Relaxed structures: Pm-3m TbMg(100) on I-4 ZnGa2S4(100)

4 cells of TbMg(100) on 1 of ZnGa2S4(100), with [011] along [010]; the film is strained by −1.5% and −3.5% in the plane and +3.4% along its normal. The learned potential PET-MAD placed the film on the substrate, for up to three pairs of terminations. DFT then relaxed up to 6 Å on each side of the interface, with the rest of the substrate held and the rest of the film rigid, and the same atoms of each slab alone.

The interface (14 Ga, 16 Mg, 28 S, 16 Tb and 7 Zn atoms), relaxed in r2SCAN+rVV10:
81
Lattice="5.2788 0 0 0 10.3367 0 0 0 48" pbc="T T F"
S 1.373 1.212 7.273
S 3.924 3.956 7.386
Ga 2.604 2.518 8.514
Zn 0.304 0.399 8.997
Ga 4.95 4.748 9.109
S 3.95 6.545 10.026
S 3.9 1.396 10.133
S 1.371 3.785 10.118
S 1.383 8.983 10.07
Ga 0.016 7.769 11.426
Ga 2.666 10.332 11.417
Zn 2.616 5.214 11.452
S 1.312 1.339 12.69
S 4.01 3.832 12.729
S 1.33 6.544 12.825
S 3.907 8.981 12.763
Zn 0 0 14.068
Ga 2.639 2.584 14.068
Ga 0 5.168 14.068
S 3.942 6.524 15.328
S 3.976 1.356 15.448
S 1.26 3.813 15.405
S 1.38 8.981 15.371
Ga 2.639 0 16.708
Zn 2.639 5.168 16.708
Ga 0 7.753 16.708
S 1.302 1.356 17.967
S 4.019 3.813 18.01
S 3.899 8.981 18.045
S 1.337 6.524 18.087
Zn 0 0 19.347
Ga 2.639 2.584 19.347
Ga 0 5.168 19.347
S 1.269 3.825 20.646
S 1.444 8.982 20.603
S 4.011 1.389 20.741
S 4.007 6.384 20.821
Ga 0.109 7.784 21.989
Ga 2.723 10.313 21.977
Zn 2.716 5.001 22.194
S 4.153 9.12 23.309
S 1.412 6.637 23.474
S 1.591 0.973 23.615
Ga 2.027 3.233 23.656
S 5.031 3.691 24.122
Zn 2.963 7.788 24.852
Ga 5.067 5.775 25.08
Tb 2.507 0.467 26.187
S 2.513 3.158 26.279
S 5.132 0.422 26.361
Tb 5.159 3.074 26.738
Tb 5.203 8.137 26.765
Tb 2.586 5.757 26.91
Mg 2.57 8.39 28.833
Mg 5.193 0.476 28.879
Mg 2.527 2.969 28.879
Mg 5.215 5.598 28.864
Tb 2.561 5.681 30.789
Tb 5.201 8.178 30.823
Tb 2.555 0.47 30.892
Tb 5.189 3.096 30.856
Mg 5.195 0.479 32.783
Mg 2.556 3.063 32.783
Mg 5.195 5.648 32.783
Mg 2.556 8.232 32.783
Tb 2.556 0.479 34.743
Tb 5.195 3.063 34.743
Tb 2.556 5.648 34.743
Tb 5.195 8.232 34.743
Mg 5.198 0.479 36.694
Mg 2.559 3.063 36.694
Mg 5.198 5.647 36.694
Mg 2.559 8.232 36.694
Tb 2.557 0.477 38.673
Tb 5.197 3.062 38.673
Tb 2.557 5.646 38.673
Tb 5.197 8.23 38.673
Mg 5.199 0.479 40.694
Mg 2.559 3.063 40.694
Mg 5.199 5.647 40.694
Mg 2.559 8.231 40.694

The slab of I-4 ZnGa2S4(100) alone (14 Ga, 28 S and 7 Zn atoms), relaxed in r2SCAN+rVV10:
49
Lattice="5.2788 0 0 0 10.3367 0 0 0 32" pbc="T T F"
S 1.373 1.212 6.566
S 3.924 3.956 6.679
Ga 2.604 2.518 7.806
Zn 0.304 0.399 8.289
Ga 4.95 4.748 8.401
S 3.95 6.545 9.319
S 3.9 1.396 9.426
S 1.371 3.785 9.411
S 1.383 8.983 9.362
Zn 2.616 5.214 10.745
Ga 0.016 7.769 10.719
Ga 2.666 10.332 10.71
S 1.312 1.339 11.983
S 4.01 3.832 12.022
S 1.33 6.544 12.118
S 3.907 8.981 12.055
Zn 0 0 13.361
Ga 2.639 2.584 13.361
Ga 0 5.168 13.361
S 3.942 6.524 14.621
S 3.976 1.356 14.741
S 1.26 3.813 14.698
S 1.38 8.981 14.663
Ga 2.639 0 16
Zn 2.639 5.168 16
Ga 0 7.753 16
S 1.302 1.356 17.26
S 4.019 3.813 17.303
S 3.899 8.981 17.337
S 1.337 6.524 17.38
Zn 0 0 18.64
Ga 2.639 2.584 18.64
Ga 0 5.168 18.64
S 3.945 6.547 19.879
S 1.374 8.977 19.943
S 3.968 1.34 20.018
S 1.264 3.829 19.978
Zn 2.661 5.216 21.253
Ga 5.264 7.766 21.279
Ga 2.616 10.328 21.291
S 1.382 1.395 22.566
S 3.901 3.786 22.587
S 3.9 8.98 22.636
S 1.321 6.54 22.681
Ga 0.316 4.738 23.598
Zn 4.981 0.407 23.707
Ga 2.671 2.51 24.207
S 1.351 3.951 25.318
S 3.904 1.204 25.437

The strained slab of Pm-3m TbMg(100) alone (16 Mg and 16 Tb atoms), relaxed in r2SCAN+rVV10:
32
Lattice="5.2788 0 0 0 10.3367 0 0 0 26.88" pbc="T T F"
Tb 2.583 0.462 6.663
Tb 5.222 3.047 6.663
Tb 2.583 5.631 6.663
Tb 5.222 8.215 6.663
Mg 5.222 0.462 8.524
Mg 2.582 3.046 8.524
Mg 5.222 5.631 8.524
Mg 2.582 8.215 8.524
Tb 2.582 0.462 10.431
Tb 5.222 3.047 10.431
Tb 2.582 5.631 10.431
Tb 5.222 8.215 10.431
Mg 5.221 0.462 12.406
Mg 2.582 3.046 12.406
Mg 5.221 5.631 12.406
Mg 2.582 8.215 12.406
Tb 2.582 0.462 14.366
Tb 5.221 3.046 14.366
Tb 2.582 5.631 14.366
Tb 5.221 8.215 14.366
Mg 5.224 0.462 16.317
Mg 2.585 3.046 16.317
Mg 5.224 5.631 16.317
Mg 2.585 8.215 16.317
Tb 2.583 0.461 18.295
Tb 5.223 3.045 18.295
Tb 2.583 5.629 18.295
Tb 5.223 8.213 18.295
Mg 5.225 0.462 20.317
Mg 2.585 3.046 20.317
Mg 5.225 5.63 20.317
Mg 2.585 8.214 20.317
